Relaxed structures from a DFT study of an O vacancy near the interface of amorphous HfO2 on amorphous Al2O3

They can include metastable forms and reference structures, such as a clean host or a free molecule. Learned potentials proposed many of the starting structures, and made any amorphous part.

A reaction's end (Al52H2Hf40O157), relaxed in r2SCAN:
251
Lattice="11 0 0 0 11 0 0 0 23.3476" pbc="T T T"
Al 3.325 7.167 0.013
O 0.768 4.519 0.152
Hf 0.07 6.56 0.24
Hf 1.204 9.502 0.344
O 2.429 0.171 0.543
Hf 4.702 2.308 0.452
O 9.68 3.086 0.516
O 3.775 5.455 0.521
O 7.148 7.258 0.634
Hf 8.177 1.853 0.809
Hf 4.533 9.996 0.963
O 10.091 8.248 1.145
Hf 8.091 8.945 1.078
O 1.774 7.61 1.151
O 4.444 7.835 1.316
O 8.62 10.994 1.471
O 7.496 4.962 1.577
O 0.995 1.937 1.687
Hf 5.367 5.823 1.848
O 6.342 9.837 1.765
O 4.417 1.165 2.018
O 5.077 3.767 1.967
O 10.206 5.659 2.018
Hf 0.087 3.775 2.154
O 0.918 9.839 2.365
O 7.075 1.771 2.626
O 3.474 9.947 2.656
Hf 2.357 0.721 2.763
O 1.667 4.402 3.03
Hf 2.914 8.01 3.054
Hf 10.687 8.298 3.149
O 8.458 9.025 3.154
Hf 8.438 5.259 3.315
O 3.918 6.288 3.307
Hf 7.413 10.893 3.348
O 9.563 3.491 3.547
O 6.612 6.455 3.486
Hf 5.287 2.639 3.675
O 1.216 7.147 3.651
O 3.474 1.84 4.138
O 9.418 6.949 4.195
O 7.106 3.982 4.348
O 8.965 0.561 4.498
O 1.259 0.852 4.452
O 4.509 4.235 4.617
Hf 2.587 5.198 4.592
Hf 7.442 7.939 4.717
O 6.329 9.755 4.657
O 3.185 8.534 4.957
O 10.795 9.141 4.964
Hf 8.386 2.517 5.067
O 6.447 1.587 5.18
Hf 10.766 0.088 5.487
O 1.895 3.535 5.563
Hf 5.703 5.56 5.658
O 7.726 6.081 5.804
O 5.748 7.605 5.846
O 1.262 6.1 5.996
Hf 4.638 9.31 5.98
O 4.173 0.286 6.072
Hf 2.621 1.642 6.098
Hf 10.433 7.202 6.122
O 10.279 2.086 6.191
O 10.017 5.117 6.205
O 8.573 8.674 6.166
O 3.789 5.944 6.374
O 1.417 0.014 6.845
O 8.096 3.186 6.927
O 4.308 2.819 7.029
Hf 0.628 4.127 7.002
Hf 5.649 1.25 7.195
O 0.835 8.213 7.345
O 9.908 10.625 7.408
O 7.731 0.819 7.534
O 6.231 4.995 7.546
Hf 8.383 5.124 7.53
Hf 2.53 7.017 7.556
Hf 7.931 9.828 7.603
O 5.89 10.112 7.649
O 1.582 2.417 7.841
O 3.691 8.736 7.789
O 9.431 7.009 7.869
Hf 9.428 1.804 8.089
O 1.719 5.257 8.252
O 10.083 3.788 8.445
Hf 0.637 9.954 8.386
O 3.883 0.771 8.653
Hf 4.831 4.02 8.681
O 5.989 2.358 8.939
O 4.166 5.893 9.326
O 10.952 0.817 9.388
O 8.443 9.261 9.392
Hf 4.287 9.906 9.407
Hf 2.264 1.651 9.594
O 8.43 5.488 9.613
O 3.103 3.531 9.745
H 0.083 6.178 9.774
O 2.303 7.398 9.833
O 2.129 10.363 9.764
Hf 9.511 7.316 9.888
O 8.804 2.213 10.011
O 5.798 8.441 9.996
O 0.015 8.719 9.986
Hf 2.098 5.357 10.207
O 5.878 10.929 10.377
Hf 9.538 4.016 10.547
O 0.652 4.031 10.681
O 5.627 3.96 10.816
Hf 5.662 1.864 10.894
Hf 4.536 7.131 10.865
Hf 7.262 9.586 11.054
O 3.769 1.494 11.246
O 3.659 8.975 11.25
Hf 10.191 0.838 11.309
H 10.084 6.127 11.448
Hf 1.549 8.936 11.374
O 1.308 1.548 11.54
O 8.363 7.857 11.505
O 8.246 0.27 11.778
O 3.137 5.994 11.979
O 6.112 6.478 12.047
O 10.149 2.672 12.139
O 8.241 4.461 12.128
Al 6.494 4.739 12.096
O 0.003 10.157 12.126
Al 0.832 3.251 12.253
Al 2.745 1.271 12.711
O 6.491 2.071 12.733
O 1.04 7.452 12.8
Al 10.637 6.338 12.967
Al 7.436 7.345 12.978
O 6.801 9.1 12.991
O 0.495 4.808 13.205
O 2.133 10.491 13.194
Al 8.12 1.299 13.361
O 2.207 2.976 13.369
Al 2.71 6.603 13.619
O 4.231 0.684 13.662
O 9.807 0.704 13.73
O 8.955 6.433 13.72
O 6.529 4.561 13.893
Al 0.343 10.676 13.898
Al 8.312 4.507 14.029
O 3.485 8.201 13.998
Al 5.629 1.543 14.218
O 8.62 2.782 14.336
Al 3.567 10.04 14.252
O 4.326 5.85 14.471
O 7.005 0.447 14.555
Al 1.486 4.104 14.719
O 6.68 7.32 14.747
Al 6.81 9.674 14.674
O 0.873 1.208 14.886
Al 10.215 2.098 14.945
Al 4.843 7.526 15.01
O 1.916 5.86 15.081
Al 5.323 4.591 15.156
O 10.844 9.608 15.216
O 5.139 9.5 15.288
O 5.207 2.773 15.437
O 10.827 3.769 15.421
O 8.23 9.145 15.594
O 8.412 5.16 15.818
Al 8.218 7.245 15.813
O 3.064 10.824 15.779
Al 2.196 1.36 16.042
O 2.413 3.215 15.997
O 9.993 7.04 16.206
O 9.668 1.186 16.355
Al 9.302 10.391 16.355
Al 10.249 5.163 16.474
Al 0.048 8.431 16.516
O 4.263 7.314 16.676
Al 2.297 6.269 16.823
O 5.823 4.892 16.89
Al 4.326 10.294 16.999
Al 5.508 2.37 17.202
O 1.617 7.918 17.167
Al 7.603 4.677 17.35
O 5.318 0.69 17.414
O 7.245 2.85 17.386
O 0.746 5.489 17.367
O 7.366 7.131 17.445
Al 8.515 1.647 17.573
O 10.325 9.67 17.637
O 7.993 10.973 17.588
O 2.499 1.557 17.75
Al 2.535 3.396 17.793
Al 5.616 7.59 17.775
O 3.193 5.173 17.926
O 9.599 4.391 17.976
O 5.505 9.302 17.988
O 2.948 10.073 18.199
O 4.411 3.158 18.436
Al 4.901 4.976 18.478
Al 2.114 8.659 18.693
Al 6.809 10.283 18.659
O 1.172 3.532 18.965
Al 0.168 5.033 19.041
O 9.138 2.051 19.142
O 7.61 5.133 19.087
O 5.333 6.589 19.167
Al 10.687 10.373 19.23
Al 2.69 0.509 19.25
Al 8 6.998 19.251
O 0.856 0.631 19.544
O 9.716 6.917 19.507
O 7.613 8.886 19.471
Al 8.82 3.847 19.597
O 0.683 8.996 19.682
O 3.066 7.92 19.943
O 1.112 6.259 19.969
O 6.701 0.439 20.089
Al 1 2.294 20.211
O 2.753 1.984 20.303
O 5.349 4.451 20.282
Al 3.975 3.211 20.398
O 9.451 10.781 20.393
Al 8.265 1.281 20.533
Al 0.001 7.564 20.458
O 3.796 10.647 20.526
O 10.269 4.234 20.558
Al 2.692 6.313 20.775
O 7.835 3.046 20.863
Al 5.742 6.111 20.98
O 7.274 7.012 20.995
O 2.979 4.534 21.121
Al 3.993 8.895 21.139
Al 7.257 8.753 21.191
Al 5.287 0.326 21.259
O 5.077 2.256 21.421
Al 6.388 3.506 21.648
O 5.671 9.394 21.558
O 4.337 6.978 21.713
O 0.486 2.416 21.92
Al 9.555 10.642 22.141
O 0.082 8.095 22.168
O 8.484 1.024 22.312
Al 10.389 3.879 22.359
O 6.413 5.119 22.406
O 1.953 6.354 22.424
O 8.402 9.319 22.428
O 9.461 5.552 22.724
O 3.128 8.98 22.772
Al 2.518 4.573 22.9
O 0.09 10.964 22.895
O 5.172 0.419 23.037
O 2.834 2.81 23.238
Al 1.357 1.558 23.293
O 6.629 2.743 23.304
Al 7.796 5.737 23.329

A reaction's end (Al52Hf40O157), relaxed in r2SCAN:
249
Lattice="11 0 0 0 11 0 0 0 23.3476" pbc="T T T"
Al 3.322 7.166 0.014
O 0.768 4.52 0.15
Hf 0.062 6.559 0.242
Hf 1.203 9.507 0.341
Hf 4.706 2.301 0.44
O 2.428 0.174 0.531
O 9.682 3.082 0.511
O 3.77 5.456 0.526
O 7.131 7.26 0.629
Hf 8.18 1.846 0.807
Hf 4.527 9.995 0.967
Hf 8.078 8.945 1.089
O 1.757 7.611 1.164
O 10.064 8.232 1.151
O 4.436 7.829 1.325
O 8.606 10.984 1.474
O 7.491 4.97 1.581
O 1.002 1.943 1.678
O 6.325 9.829 1.799
Hf 5.368 5.823 1.851
O 4.414 1.152 2.007
O 5.074 3.761 1.959
O 10.202 5.648 2.016
Hf 0.087 3.774 2.151
O 0.885 9.862 2.352
O 7.068 1.765 2.616
O 3.442 9.934 2.646
Hf 2.357 0.724 2.752
O 1.657 4.407 3.055
Hf 2.905 7.994 3.062
Hf 10.672 8.325 3.149
O 8.45 9.027 3.171
Hf 8.443 5.259 3.32
O 3.914 6.276 3.316
Hf 7.392 10.892 3.37
O 9.556 3.478 3.531
O 6.616 6.454 3.495
Hf 5.296 2.632 3.662
O 1.191 7.176 3.692
O 3.485 1.831 4.133
O 9.423 6.951 4.191
O 7.101 3.97 4.344
O 1.267 0.855 4.442
O 8.972 0.557 4.482
O 4.523 4.228 4.616
Hf 2.614 5.16 4.61
Hf 7.467 7.923 4.738
O 6.361 9.74 4.721
O 3.216 8.518 4.952
O 10.772 9.149 4.977
O 6.456 1.555 5.147
Hf 8.394 2.509 5.053
Hf 10.77 0.099 5.475
O 1.91 3.512 5.574
Hf 5.729 5.537 5.666
O 7.753 6.047 5.788
O 5.755 7.569 5.858
O 1.325 6.053 6.04
Hf 4.644 9.272 6.013
O 4.181 0.253 6.066
Hf 2.631 1.621 6.09
O 10.054 5.083 6.146
Hf 10.513 7.178 6.102
O 10.288 2.079 6.18
O 8.58 8.594 6.236
O 3.82 5.849 6.477
O 1.42 0.013 6.826
O 8.102 3.177 6.91
O 4.34 2.805 6.995
Hf 0.64 4.119 7.018
Hf 5.653 1.227 7.178
O 0.915 8.206 7.309
O 9.906 10.617 7.397
O 7.731 0.812 7.488
Hf 8.439 5.109 7.509
O 6.287 5 7.559
Hf 2.548 6.949 7.646
Hf 7.93 9.824 7.599
O 5.888 10.102 7.678
O 1.601 2.414 7.834
O 3.705 8.683 7.828
O 9.605 6.924 7.889
Hf 9.426 1.787 8.073
O 10.065 3.785 8.423
O 1.52 5.315 8.391
Hf 0.644 9.929 8.354
O 3.875 0.764 8.64
Hf 4.865 4.016 8.623
O 5.993 2.344 8.921
O 4.135 5.887 9.308
O 10.978 0.808 9.366
O 8.421 9.281 9.401
Hf 4.286 9.905 9.41
Hf 2.235 1.614 9.587
O 8.451 5.5 9.593
O 3.156 3.497 9.696
O 2.126 10.335 9.733
O 2.22 7.3 9.895
Hf 9.434 7.335 9.915
O 10.995 8.675 9.912
O 8.816 2.167 9.984
O 5.804 8.443 10.005
Hf 2.203 5.239 10.29
O 5.851 10.935 10.407
Hf 9.547 3.995 10.536
O 0.697 3.919 10.582
O 5.615 3.977 10.785
Hf 5.617 1.883 10.878
Hf 4.558 7.122 10.868
Hf 7.241 9.609 11.074
O 3.732 1.483 11.232
O 3.634 8.934 11.217
Hf 10.189 0.816 11.289
Hf 1.514 8.86 11.342
O 1.289 1.495 11.543
O 8.345 7.865 11.498
O 8.237 0.275 11.774
O 3.212 5.955 12.004
O 6.135 6.476 12.032
O 10.152 2.663 12.11
O 8.232 4.405 12.061
Al 6.499 4.729 12.074
O 10.985 10.115 12.096
Al 0.84 3.213 12.215
Al 10.659 6.301 12.598
Al 2.732 1.236 12.711
O 6.469 2.082 12.704
O 1.116 7.438 12.805
Al 7.459 7.321 12.991
O 6.81 9.091 13.002
O 0.567 4.807 13.078
O 2.122 10.479 13.198
Al 8.119 1.325 13.338
O 2.217 2.948 13.338
O 4.234 0.668 13.648
O 8.995 6.348 13.579
Al 2.705 6.621 13.614
O 9.813 0.712 13.694
O 6.561 4.577 13.866
Al 0.337 10.666 13.873
Al 8.357 4.545 13.984
O 3.517 8.206 13.993
Al 5.62 1.552 14.2
O 8.628 2.804 14.3
Al 3.563 10.034 14.253
O 7.009 0.47 14.533
O 4.35 5.865 14.483
Al 1.495 4.111 14.666
Al 6.816 9.702 14.673
O 6.713 7.309 14.752
O 0.867 1.208 14.87
Al 10.218 2.111 14.914
Al 4.864 7.531 15.017
Al 5.361 4.61 15.137
O 1.93 5.848 15.065
O 10.828 9.627 15.209
O 10.822 3.805 15.345
O 5.155 9.508 15.298
O 5.212 2.796 15.407
O 8.221 9.168 15.607
O 8.412 5.191 15.8
O 3.059 10.821 15.774
Al 8.201 7.282 15.866
Al 2.187 1.358 16.029
O 2.392 3.211 15.974
O 9.971 7.067 16.211
O 9.658 1.205 16.328
Al 9.317 10.406 16.345
Al 10.244 5.184 16.431
Al 0.049 8.441 16.5
O 4.28 7.341 16.684
Al 2.283 6.264 16.802
O 5.841 4.894 16.882
Al 4.335 10.304 16.993
Al 5.507 2.391 17.174
O 1.618 7.921 17.151
Al 7.626 4.666 17.334
O 0.731 5.5 17.347
O 5.306 0.716 17.36
O 7.248 2.85 17.369
O 7.355 7.164 17.474
Al 8.519 1.654 17.563
O 10.339 9.685 17.63
O 8.008 10.978 17.596
O 2.489 1.561 17.738
Al 2.53 3.4 17.769
Al 5.608 7.616 17.8
O 9.591 4.383 17.94
O 3.192 5.177 17.898
O 5.515 9.331 18.016
O 2.954 10.076 18.196
O 4.409 3.167 18.419
Al 4.901 4.982 18.456
Al 2.116 8.661 18.681
Al 6.849 10.27 18.679
O 1.169 3.545 18.949
Al 0.161 5.048 19.023
O 9.141 2.054 19.134
O 7.618 5.134 19.073
Al 2.689 0.515 19.241
O 5.32 6.588 19.172
Al 10.692 10.377 19.228
Al 8.008 6.989 19.259
O 0.856 0.638 19.542
O 9.727 6.896 19.505
O 7.641 8.88 19.493
Al 8.823 3.846 19.585
O 0.683 8.995 19.676
O 3.064 7.926 19.94
O 1.119 6.26 19.96
O 6.707 0.44 20.088
Al 1.001 2.307 20.197
O 2.754 1.994 20.289
O 5.359 4.446 20.271
Al 3.98 3.215 20.384
O 9.455 10.783 20.393
Al 8.271 1.284 20.53
O 10.271 4.236 20.546
Al 0.007 7.563 20.455
O 3.79 10.653 20.53
Al 2.695 6.317 20.773
O 7.842 3.048 20.86
Al 5.734 6.104 20.978
O 7.272 6.999 20.997
O 2.988 4.539 21.117
Al 3.988 8.9 21.136
Al 7.256 8.739 21.205
Al 5.29 0.323 21.254
O 5.075 2.254 21.419
O 5.67 9.389 21.547
Al 6.391 3.503 21.642
O 4.333 6.978 21.714
O 0.489 2.422 21.91
Al 9.551 10.635 22.139
O 0.077 8.097 22.168
O 8.485 1.02 22.31
Al 10.386 3.88 22.352
O 6.404 5.113 22.408
O 1.951 6.359 22.424
O 8.396 9.316 22.438
O 9.454 5.55 22.723
O 3.128 8.977 22.777
Al 2.519 4.575 22.896
O 0.087 10.963 22.891
O 5.182 0.409 23.035
O 2.838 2.812 23.232
Al 1.36 1.564 23.282
O 6.633 2.739 23.3
Al 7.787 5.738 23.328

A reaction's end (Al52H2Hf40O157), relaxed in HSE06:
251
Lattice="11 0 0 0 11 0 0 0 23.3476" pbc="T T T"
Al 3.326 7.168 -0.001
O 0.77 4.52 0.142
Hf 0.066 6.558 0.229
Hf 1.202 9.508 0.328
Hf 4.704 2.298 0.431
O 2.419 0.178 0.519
O 9.683 3.075 0.502
O 3.779 5.456 0.504
O 7.165 7.261 0.597
Hf 8.176 1.845 0.784
Hf 4.535 9.996 0.949
O 1.772 7.617 1.13
O 10.088 8.24 1.132
Hf 8.092 8.943 1.053
O 4.442 7.828 1.308
O 8.614 10.991 1.454
O 7.475 4.97 1.56
O 1.005 1.945 1.676
O 6.344 9.832 1.749
Hf 5.354 5.809 1.845
O 4.409 1.147 1.99
O 5.067 3.753 1.954
O 10.19 5.643 1.995
Hf 0.088 3.777 2.144
O 0.897 9.857 2.337
O 7.066 1.758 2.6
O 3.449 9.937 2.619
Hf 2.361 0.722 2.744
O 1.647 4.411 3.044
Hf 2.91 8.002 3.036
Hf 10.675 8.331 3.137
O 8.459 9.024 3.132
Hf 8.436 5.259 3.292
O 3.905 6.274 3.29
Hf 7.423 10.889 3.331
O 9.56 3.496 3.533
O 6.613 6.451 3.475
O 1.199 7.184 3.635
Hf 5.301 2.635 3.666
O 3.491 1.831 4.124
O 9.418 6.952 4.176
O 7.113 3.973 4.328
O 1.276 0.849 4.443
O 8.975 0.57 4.476
O 4.527 4.234 4.61
Hf 2.607 5.179 4.596
O 6.346 9.749 4.644
Hf 7.454 7.933 4.704
O 3.22 8.538 4.925
O 10.787 9.152 4.956
Hf 8.395 2.516 5.056
O 6.463 1.586 5.168
Hf 10.776 0.098 5.478
O 1.91 3.526 5.566
Hf 5.718 5.558 5.654
O 7.739 6.069 5.786
O 5.77 7.601 5.839
O 1.281 6.096 5.986
Hf 4.657 9.303 5.969
O 4.188 0.281 6.074
Hf 2.635 1.633 6.085
Hf 10.445 7.202 6.104
O 10.286 2.077 6.181
O 10.041 5.122 6.207
O 8.576 8.67 6.154
O 3.803 5.948 6.363
O 1.42 0.014 6.832
O 8.12 3.183 6.919
O 4.331 2.809 7.029
Hf 0.648 4.123 7.005
Hf 5.66 1.241 7.196
O 0.843 8.211 7.328
O 9.915 10.625 7.396
O 7.742 0.814 7.535
O 6.249 4.989 7.537
Hf 8.405 5.124 7.518
Hf 2.532 7.018 7.543
Hf 7.946 9.824 7.591
O 5.907 10.104 7.639
O 1.601 2.407 7.834
O 3.705 8.727 7.773
O 9.436 7.012 7.851
Hf 9.44 1.802 8.082
O 1.749 5.251 8.242
O 10.102 3.782 8.435
Hf 0.644 9.954 8.376
O 3.908 0.761 8.662
Hf 4.86 4.01 8.681
O 6.004 2.346 8.942
O 10.967 0.8 9.38
O 4.197 5.87 9.351
O 8.446 9.248 9.381
Hf 4.301 9.891 9.399
Hf 2.283 1.639 9.591
O 8.451 5.484 9.598
O 3.131 3.516 9.733
H 0.071 6.151 9.743
O 2.141 10.352 9.747
O 2.32 7.378 9.808
Hf 9.516 7.312 9.87
O 8.855 2.211 10.008
O 5.805 8.439 9.997
O 0.031 8.709 9.971
Hf 2.14 5.343 10.195
O 5.883 10.916 10.387
Hf 9.573 4.026 10.538
O 0.687 4.033 10.68
O 5.647 3.943 10.816
Hf 5.656 1.851 10.892
Hf 4.554 7.126 10.872
Hf 7.277 9.579 11.05
O 3.766 1.483 11.249
O 3.658 8.961 11.235
Hf 10.205 0.849 11.307
H 10.101 6.112 11.434
Hf 1.553 8.928 11.36
O 1.317 1.546 11.531
O 8.382 7.852 11.498
O 8.26 0.268 11.765
O 3.148 5.999 11.976
O 6.135 6.47 12.036
O 10.171 2.686 12.13
O 8.259 4.455 12.113
Al 6.518 4.731 12.082
O 0.021 10.157 12.116
Al 0.851 3.25 12.25
Al 2.747 1.264 12.713
O 6.493 2.057 12.725
O 1.047 7.446 12.79
Al 10.654 6.327 12.956
Al 7.458 7.333 12.969
O 6.823 9.086 12.982
O 0.519 4.805 13.202
O 2.139 10.494 13.198
Al 8.123 1.293 13.348
O 2.209 2.961 13.372
Al 2.719 6.601 13.617
O 4.234 0.683 13.664
O 9.821 0.713 13.703
O 8.974 6.413 13.704
O 6.546 4.564 13.876
Al 0.349 10.676 13.89
Al 8.328 4.506 14.013
O 3.491 8.2 13.994
Al 5.636 1.535 14.213
O 8.624 2.779 14.316
Al 3.571 10.039 14.253
O 7.013 0.435 14.538
O 4.34 5.856 14.462
Al 1.486 4.096 14.715
O 6.695 7.322 14.739
Al 6.818 9.662 14.663
O 0.869 1.201 14.889
Al 10.216 2.096 14.928
Al 4.851 7.528 15.005
Al 5.34 4.597 15.137
O 1.928 5.851 15.075
O 10.837 9.611 15.205
O 5.146 9.498 15.272
O 5.216 2.782 15.413
O 10.823 3.77 15.406
O 8.233 9.142 15.593
O 8.415 5.16 15.811
Al 8.219 7.247 15.816
O 3.066 10.82 15.775
Al 2.196 1.355 16.035
O 2.407 3.205 15.993
O 9.992 7.043 16.197
O 9.65 1.184 16.33
Al 9.306 10.39 16.341
Al 10.243 5.16 16.464
Al 0.046 8.434 16.505
O 4.284 7.32 16.669
Al 2.28 6.26 16.814
O 5.826 4.883 16.876
Al 4.333 10.303 16.992
Al 5.506 2.385 17.178
O 1.615 7.915 17.155
Al 7.604 4.672 17.339
O 5.309 0.708 17.372
O 7.244 2.85 17.37
O 0.736 5.488 17.358
O 7.369 7.126 17.442
Al 8.506 1.643 17.554
O 10.336 9.68 17.623
O 7.997 10.968 17.579
O 2.491 1.552 17.741
Al 2.535 3.39 17.785
Al 5.625 7.598 17.77
O 3.188 5.172 17.905
O 9.599 4.387 17.965
O 5.518 9.314 17.977
O 2.954 10.07 18.191
O 4.405 3.164 18.415
Al 4.894 4.98 18.455
Al 2.114 8.659 18.681
Al 6.833 10.267 18.657
O 1.173 3.534 18.956
Al 0.162 5.033 19.034
O 9.132 2.046 19.119
O 7.613 5.125 19.073
Al 2.69 0.508 19.239
O 5.329 6.586 19.151
Al 8.007 6.982 19.243
Al 10.693 10.376 19.218
O 0.86 0.63 19.543
O 9.722 6.895 19.5
O 7.627 8.872 19.46
Al 8.821 3.837 19.58
O 0.677 8.989 19.664
O 3.058 7.923 19.937
O 1.116 6.253 19.959
O 6.703 0.429 20.073
Al 1.008 2.297 20.2
O 2.758 1.987 20.282
O 5.347 4.449 20.259
Al 3.976 3.216 20.382
Al 0.005 7.557 20.444
O 9.451 10.782 20.372
Al 8.263 1.277 20.511
O 10.268 4.217 20.547
O 3.793 10.646 20.515
O 7.83 3.035 20.838
Al 2.695 6.315 20.768
Al 5.74 6.105 20.96
O 7.27 7.006 20.973
O 2.984 4.538 21.109
Al 3.992 8.895 21.126
Al 5.287 0.319 21.238
Al 7.256 8.744 21.174
O 5.075 2.256 21.404
O 5.672 9.389 21.526
Al 6.389 3.501 21.625
O 4.335 6.976 21.695
O 0.497 2.418 21.91
Al 9.551 10.641 22.117
O 0.079 8.081 22.151
O 8.485 1.023 22.289
Al 10.392 3.875 22.35
O 6.421 5.112 22.377
O 1.955 6.353 22.415
O 8.398 9.322 22.405
O 9.461 5.54 22.713
O 3.138 8.982 22.763
Al 2.52 4.577 22.885
O 0.082 10.953 22.873
O 5.17 0.412 23.013
O 2.841 2.817 23.224
Al 1.365 1.573 23.284
O 6.628 2.738 23.283
Al 7.794 5.731 23.312
